Relaxed structures from a DFT study of these cases:
- HfCl4 adsorbed on a full inhibitor layer of ethanethiol (bound by EtSH → C2H5S* + ½ H2; 6.1 per nm²) on bare Cu(111)
- the reaction HfCl4 → HfCl3* + Cl* at a full inhibitor layer of ethanethiol (bound by EtSH → C2H5S* + ½ H2; 6.1 per nm²) on bare Cu(111)
- the reaction [C2H5S]* + HfCl4 → Cl* + [C2H5S]HfCl3 at a full inhibitor layer of ethanethiol (bound by EtSH → C2H5S* + ½ H2; 6.1 per nm²) on bare Cu(111)
- HfCl4 adsorbed on a full inhibitor layer of ethanethiol (bound by EtSH → C2H5S* + ½ H2; 6.1 per nm²), less one molecule per cell, on bare Cu(111)

They can include metastable forms and reference structures, such as a clean host or a free molecule. Learned potentials proposed many of the starting structures, and made any amorphous part.

A slab (C16Cu108H40S8), relaxed in r2SCAN+rVV10 with the first 54 atoms held:
172
Lattice="13.0813 0 0 -6.5407 11.3288 0 0 0 25" pbc="T T F"
Cu 2.907 0 6
Cu 7.267 0 6
Cu 11.628 0 6
Cu 0.727 1.259 6
Cu 5.087 1.259 6
Cu 9.448 1.259 6
Cu -1.454 2.518 6
Cu 2.907 2.518 6
Cu 7.267 2.518 6
Cu 0.727 3.776 6
Cu 5.087 3.776 6
Cu 9.448 3.776 6
Cu -1.454 5.035 6
Cu 2.907 5.035 6
Cu 7.267 5.035 6
Cu -3.634 6.294 6
Cu 0.727 6.294 6
Cu 5.087 6.294 6
Cu -1.454 7.553 6
Cu 2.907 7.553 6
Cu 7.267 7.553 6
Cu -3.634 8.811 6
Cu 0.727 8.811 6
Cu 5.087 8.811 6
Cu -5.814 10.07 6
Cu -1.453 10.07 6
Cu 2.907 10.07 6
Cu 1.454 0 8.056
Cu 5.814 0 8.056
Cu 10.174 0 8.056
Cu -0.727 1.259 8.056
Cu 3.634 1.259 8.056
Cu 7.994 1.259 8.056
Cu 1.454 2.518 8.056
Cu 5.814 2.518 8.056
Cu 10.174 2.518 8.056
Cu -0.727 3.776 8.056
Cu 3.634 3.776 8.056
Cu 7.994 3.776 8.056
Cu -2.907 5.035 8.056
Cu 1.454 5.035 8.056
Cu 5.814 5.035 8.056
Cu -0.727 6.294 8.056
Cu 3.634 6.294 8.056
Cu 7.994 6.294 8.056
Cu -2.907 7.553 8.056
Cu 1.454 7.553 8.056
Cu 5.814 7.553 8.056
Cu -5.087 8.811 8.056
Cu -0.727 8.811 8.056
Cu 3.634 8.811 8.056
Cu -2.907 10.07 8.056
Cu 1.454 10.07 8.056
Cu 5.814 10.07 8.056
Cu 8.729 0.003 10.114
Cu 2.171 1.238 10.12
Cu 6.51 1.262 10.108
Cu 10.899 1.253 10.128
Cu 0.001 2.515 10.131
Cu 4.351 2.518 10.094
Cu 8.709 2.524 10.089
Cu 10.901 3.749 10.121
Cu 2.172 3.752 10.129
Cu 6.531 3.772 10.128
Cu 0 5.004 10.083
Cu 4.33 5.023 10.099
Cu 8.713 5.011 10.125
Cu -2.173 6.292 10.06
Cu 2.184 6.281 10.088
Cu 6.546 6.298 10.103
Cu 0.012 7.549 10.096
Cu 4.362 7.534 10.108
Cu 8.706 7.532 10.076
Cu -2.188 8.812 10.103
Cu 2.167 8.812 10.116
Cu 6.526 8.798 10.13
Cu -4.371 10.067 10.1
Cu -0.005 10.061 10.094
Cu 4.356 10.056 10.099
Cu -2.174 11.299 10.095
Cu 6.537 11.301 10.123
Cu 7.246 0.017 12.087
Cu 5.053 1.238 12.143
Cu 2.895 2.54 12.142
Cu 5.028 3.755 12.136
Cu -1.454 5.074 12.101
Cu -3.579 6.291 12.09
Cu 0.693 6.298 12.09
Cu 5.096 6.275 12.12
Cu -1.458 7.522 12.11
Cu 2.872 7.5 12.11
Cu -3.611 8.762 12.099
Cu 5.108 8.788 12.148
Cu -3.614 11.235 12.139
Cu 5.052 11.278 12.13
Cu 0.767 1.246 12.151
Cu 9.423 1.31 12.151
Cu 7.201 2.481 12.154
Cu -1.454 2.6 12.202
Cu 0.698 3.808 12.225
Cu 9.502 3.818 12.195
Cu 2.888 5.068 12.18
Cu 7.35 5.069 12.164
Cu 7.318 7.516 12.183
Cu 0.719 8.775 12.191
Cu -1.474 10.023 12.196
Cu -5.779 10.071 12.196
Cu 2.862 10.15 12.154
S 3.628 8.884 13.844
S -0.695 1.285 13.862
S 3.491 1.269 13.918
S 8.563 2.63 13.947
S 5.835 4.959 13.89
S -0.104 9.892 13.997
S 1.827 4.486 14.095
S 7.375 8.765 14.054
H -3.31 8.945 14.447
H 9.221 6.5 14.748
H 1.451 6.784 14.727
H 8.548 0.391 14.847
H -0.049 5.844 14.797
H 5.241 2.564 14.942
H 4.073 6.151 15.008
H -1.252 8.022 15.004
C 1.014 5.837 15.054
H 5.646 6.973 15.148
C -4.161 8.618 15.056
H 5.476 0.821 15.191
H 10.067 1.243 15.193
C 8.979 1.331 15.197
C 4.747 1.634 15.23
C 5.132 6.013 15.234
H 0.687 2.541 15.34
H 4.375 10.579 15.344
C -0.575 8.781 15.4
C -0.045 1.752 15.528
C 4.146 9.524 15.498
H 1.388 0.161 15.643
C -3.97 7.209 15.576
H 0.345 8.291 15.715
H 5.072 9.007 15.749
H -4.285 9.338 15.87
H -0.895 2.174 16.072
C 0.567 0.564 16.238
H 8.256 6.892 16.177
H -3.072 7.147 16.198
H 2.131 9.8 16.233
H -2.079 10.104 16.203
H 6.382 11.096 16.404
H 7.353 1.836 16.528
C 1.228 5.603 16.538
C 3.057 9.302 16.526
C -1.187 9.574 16.535
C 4.067 1.745 16.58
C 8.439 1.732 16.556
H 3.311 2.533 16.568
C 5.349 5.359 16.583
H 4.797 4.422 16.656
H 2.846 8.237 16.65
H 0.803 4.647 16.85
H 6.406 5.146 16.755
H 2.293 5.592 16.784
H 3.576 0.811 16.86
H 8.862 2.683 16.883
H -0.48 10.313 16.921
H 0.749 6.393 17.124
H 0.964 0.879 17.208
H 8.692 0.968 17.298
H 4.805 1.984 17.351
H 4.998 6.025 17.378
H -1.467 8.909 17.358
H 3.371 9.7 17.496

A slab (C16Cl4Cu108H40HfS8), relaxed in r2SCAN+rVV10 with the first 54 atoms held:
177
Lattice="13.0813 0 0 -6.5407 11.3288 0 0 0 25" pbc="T T F"
Cu 2.907 0 6
Cu 7.267 0 6
Cu 11.628 0 6
Cu 0.727 1.259 6
Cu 5.087 1.259 6
Cu 9.448 1.259 6
Cu -1.454 2.518 6
Cu 2.907 2.518 6
Cu 7.267 2.518 6
Cu 0.727 3.776 6
Cu 5.087 3.776 6
Cu 9.448 3.776 6
Cu -1.454 5.035 6
Cu 2.907 5.035 6
Cu 7.267 5.035 6
Cu -3.634 6.294 6
Cu 0.727 6.294 6
Cu 5.087 6.294 6
Cu -1.454 7.553 6
Cu 2.907 7.553 6
Cu 7.267 7.553 6
Cu -3.634 8.811 6
Cu 0.727 8.811 6
Cu 5.087 8.811 6
Cu -5.814 10.07 6
Cu -1.453 10.07 6
Cu 2.907 10.07 6
Cu 1.454 0 8.056
Cu 5.814 0 8.056
Cu 10.174 0 8.056
Cu -0.727 1.259 8.056
Cu 3.634 1.259 8.056
Cu 7.994 1.259 8.056
Cu 1.454 2.518 8.056
Cu 5.814 2.518 8.056
Cu 10.174 2.518 8.056
Cu -0.727 3.776 8.056
Cu 3.634 3.776 8.056
Cu 7.994 3.776 8.056
Cu -2.907 5.035 8.056
Cu 1.454 5.035 8.056
Cu 5.814 5.035 8.056
Cu -0.727 6.294 8.056
Cu 3.634 6.294 8.056
Cu 7.994 6.294 8.056
Cu -2.907 7.553 8.056
Cu 1.454 7.553 8.056
Cu 5.814 7.553 8.056
Cu -5.087 8.811 8.056
Cu -0.727 8.811 8.056
Cu 3.634 8.811 8.056
Cu -2.907 10.07 8.056
Cu 1.454 10.07 8.056
Cu 5.814 10.07 8.056
Cu 10.912 1.248 10.078
Cu 2.195 1.263 10.112
Cu -0.003 2.511 10.086
Cu 4.369 2.523 10.107
Cu 8.71 2.513 10.077
Cu 10.883 3.748 10.145
Cu 2.165 3.772 10.122
Cu 6.544 3.756 10.143
Cu -0.012 5.031 10.101
Cu 4.341 5.009 10.125
Cu -2.2 6.276 10.082
Cu 2.169 6.281 10.092
Cu 6.551 6.282 10.099
Cu 4.35 7.545 10.079
Cu 8.719 7.513 10.085
Cu 0.007 7.55 10.096
Cu -2.214 8.813 10.087
Cu 2.169 8.81 10.118
Cu 6.533 8.798 10.129
Cu -4.367 10.075 10.089
Cu -0.015 10.071 10.07
Cu 4.356 10.053 10.096
Cu -6.532 11.312 10.106
Cu -2.171 11.317 10.098
Cu 2.181 11.3 10.111
Cu 6.534 1.251 10.156
Cu 8.695 5.006 10.178
Cu 9.47 1.239 12.044
Cu 0.818 1.276 12.111
Cu 0.672 3.75 12.125
Cu -1.471 5.035 12.115
Cu 5.084 6.312 12.063
Cu -1.482 7.541 12.053
Cu 2.886 7.549 12.104
Cu 7.279 7.493 12.147
Cu -3.651 8.759 12.108
Cu 0.705 8.841 12.143
Cu -1.498 9.995 12.127
Cu -3.607 11.27 12.124
Cu 0.761 11.316 12.149
Cu 5.076 11.292 12.097
Cu 5.086 1.263 12.17
Cu 7.274 2.469 12.201
Cu 11.614 2.53 12.174
Cu 2.935 2.636 12.153
Cu 9.438 3.715 12.216
Cu 5.121 3.8 12.201
Cu 2.953 5.09 12.185
Cu 7.227 5.053 12.237
Cu 9.458 6.251 12.177
Cu 0.664 6.383 12.154
Cu 5.109 8.787 12.165
Cu -5.802 10.12 12.162
Cu 2.918 10.087 12.214
S 1.414 5.132 13.835
S 3.513 1.345 13.883
S -0.54 1.358 13.863
S 7.93 8.852 13.914
S -0.178 10.228 13.941
S 3.815 9.011 14.024
H 9.293 0.429 14.224
S 8.505 2.677 14.187
S 6.352 4.851 14.389
Cl -2.957 5.797 14.431
H 4.431 6.242 14.457
H -2.961 9.697 14.537
H 0.046 7.961 14.732
C 9.251 1.203 15.001
H 5.346 2.283 15.149
C 5.298 6.168 15.121
H 5.849 7.109 15.065
C -3.759 9.204 15.094
H 5.819 9.855 15.061
H 10.268 1.5 15.245
H 1.068 2.499 15.205
C 0.319 8.927 15.163
H 1.408 8.982 15.228
H 4.452 10.93 15.304
C 4.525 1.615 15.415
C 0.01 2.288 15.37
H -0.551 3.221 15.353
H 2.071 6.793 15.414
H -3.418 8.226 15.427
C 4.769 9.894 15.354
C 1.72 5.768 15.546
H 4.934 0.632 15.659
H -4.584 11.035 15.825
H 2.545 5.169 15.92
H 7.417 0.652 15.994
Hf 8.43 4.591 16.007
H -0.378 6.125 16.015
C 8.485 0.698 16.202
H 3.203 3.117 16.217
C -4.263 10.071 16.221
C 0.511 5.665 16.449
H -1.433 9.026 16.431
H 2.289 11.015 16.433
C 3.667 2.179 16.526
C 4.867 5.83 16.536
C -0.354 9.16 16.501
H 0.274 0.54 16.624
C -0.231 1.505 16.642
H 4.52 4.8 16.608
H 0.269 4.628 16.676
C 4.552 9.308 16.732
H -5.096 9.6 16.745
H 11.788 1.338 16.819
H 2.872 1.491 16.814
H 4.053 6.493 16.833
H 5.114 8.387 16.873
H 3.497 9.103 16.931
H -3.461 10.245 16.945
H -0.151 10.162 16.882
Cl 8.148 6.713 17.024
H 8.642 1.325 17.077
Cl 10.378 3.749 17.075
H 5.68 5.952 17.247
H 0.024 8.441 17.232
H 4.291 2.378 17.401
H 0.731 6.164 17.398
H 0.151 2.077 17.493
Cl 7.032 3.437 17.535
H 4.897 10.025 17.483
